Relaxed surfaces of Zr2Ni2H5 (Amm2)

Miller indices refer to the conventional cell with roughly a = 4.3 Å, b = 3.4 Å, c = 10.4 Å. A slab's termination, or an adsorbate's site, needn't be the most stable one. Unless it was free, the lattice is the bulk crystal's, which may come from another functional.

A (001) slab (15 H, 6 Ni and 6 Zr atoms), relaxed in r2SCAN with the first 9 atoms held:
27
Lattice="3.4388 0 0 0 4.305 0 0 0 29.372" pbc="T T F"
H 1.719 1.092 12.733
H 1.719 3.213 12.733
Zr 0 0 13.231
Ni 1.719 2.153 13.975
H 0 0 15.392
Ni 1.719 0 15.381
Zr 0 2.153 16.152
H 1.719 1.065 16.639
H 1.719 3.24 16.639
H 0 1.038 7.409
H 0 3.267 7.409
Zr 1.719 0 8.162
Ni 0 2.153 8.567
Ni 0 0 10.141
H 1.719 0 10.233
Zr 1.719 2.153 10.933
H 0 1.085 11.413
H 0 3.22 11.413
H 0 1.072 17.952
H 0 3.233 17.952
Zr 1.719 0 18.454
Ni 0 2.153 19.207
H 1.719 0 20.697
Ni 0 0 20.785
Zr 1.719 2.153 21.131
H 0 1.127 21.919
H 0 3.178 21.919

A (102) slab (20 H, 8 Ni and 8 Zr atoms), relaxed in r2SCAN with the first 13 atoms held:
36
Lattice="3.4388 0 0 -1.7194 6.7766 0 0 0 27.5364" pbc="T T F"
H 0 3.208 11.677
Zr 0 1.122 12.014
Zr 1.719 4.275 12.208
H 1.719 2.2 12.542
H 0 4.59 13.357
Ni 0 6.238 13.38
H 1.719 6.23 13.387
Ni 1.719 1.915 14.149
H 1.719 3.547 14.18
H 0 5.943 15.001
Zr 0 3.857 15.339
Zr 0 0.233 15.532
H 1.719 4.935 15.866
H 0 5.002 7.237
Ni 0 3.431 7.68
H 0 0.492 8.063
Zr 1.719 5.153 8.671
Zr 1.719 1.513 8.906
H 0 6.259 9.16
H 0 1.84 10.026
Ni 0 3.51 10.103
H 1.719 3.492 10.084
H 1.719 0.812 10.84
Ni 0 5.956 10.8
H 1.719 0.556 16.688
H 0 2.178 16.728
Ni 1.72 2.192 16.745
Ni 1.719 4.65 17.417
H 1.72 6.295 17.513
H 1.719 1.894 18.368
Zr 0 6.594 18.67
Zr 0 3.074 18.856
H 0 0.913 19.419
Ni 1.719 4.763 19.841
H 0 5.014 20.146
H 1.719 3.17 20.238

A (111) slab (20 H, 8 Ni and 8 Zr atoms), relaxed in r2SCAN with the first 18 atoms held:
36
Lattice="5.5086 0 0 -1.0733 5.4043 0 0 0 24.4421" pbc="T T F"
H 1.321 2.204 10.102
Ni 0.126 1.119 10.433
H 2.046 5.154 10.435
Zr 0.322 3.967 10.625
Zr 3.055 1.701 11.2
H 1.321 0.508 11.39
Ni 3.225 4.543 11.385
H -0.401 2.109 11.737
H 2.046 3.464 11.718
H 0.247 4.179 12.705
H 2.046 1.725 13.038
Ni 4.561 3.094 13.036
Zr 0.322 0.537 13.228
Zr 1.982 3.676 13.802
Ni 3.225 1.114 13.987
H 0.247 2.483 13.992
H 2.046 0.035 14.32
H 4.035 4.083 14.34
H 2.293 0.152 7.268
H 3.249 3.122 7.606
Ni 0.206 4.537 8.037
Zr 1.457 1.961 8.152
Zr 3.098 5.019 8.64
Ni 4.298 2.571 8.711
H 1.445 3.848 8.78
H 0.636 0.24 9.076
H 3.191 1.441 9.101
H 0.211 0.732 15.322
H 0.825 3.804 15.598
Zr 4.69 2.543 15.789
Ni 3.492 5.104 15.862
Ni 2.06 2.98 16.241
Zr 2.003 0.301 16.288
H -0.856 4.444 16.791
H 3.953 0.855 16.877
H 1.029 2.042 17.102

A (104) slab (25 H, 10 Ni and 10 Zr atoms), relaxed in r2SCAN with the first 18 atoms held:
45
Lattice="3.4388 0 0 -1.7194 10.0758 0 0 0 27.2954" pbc="T T F"
H 1.719 0.08 11.972
H 0 2.613 11.957
Zr 1.719 3.795 12.106
Ni 0 8.604 12.482
Ni 0 6.035 12.565
H 1.719 6.029 12.575
Zr 0 0.755 12.964
H 1.719 1.946 13.106
H 0 4.472 13.087
H 1.719 3.759 14.208
H 0 6.291 14.193
Zr 1.719 7.474 14.342
Ni 1.719 2.207 14.718
Ni 0 9.714 14.801
H 1.719 9.708 14.811
Zr 0 4.433 15.2
H 1.719 5.625 15.342
H 0 8.151 15.323
H 0 2.804 7.191
Ni 0 1.459 8.12
H 0 4.661 8.52
Zr 1.719 3.322 8.575
H 1.719 8.92 9.463
H 0 6.552 9.672
Zr 1.719 0.082 9.927
Ni 0 5.003 10.076
H 1.719 2.318 10.412
Ni 0 2.398 10.389
Zr 1.719 7.181 10.763
H 0 8.337 10.84
H 0 0.761 10.863
H 1.719 7.483 16.433
H 0 10.003 16.438
Zr 0 1.111 16.494
Ni 1.719 5.887 16.891
H 0 3.286 17.134
Ni 1.719 3.262 17.215
Zr 0 8.17 17.417
H 1.719 1.714 17.615
H 1.719 9.433 17.764
Zr 0 5.02 18.667
H 1.719 3.654 18.751
Ni 1.719 6.877 19.136
H 0 7.22 19.355
H 1.719 5.495 20.025
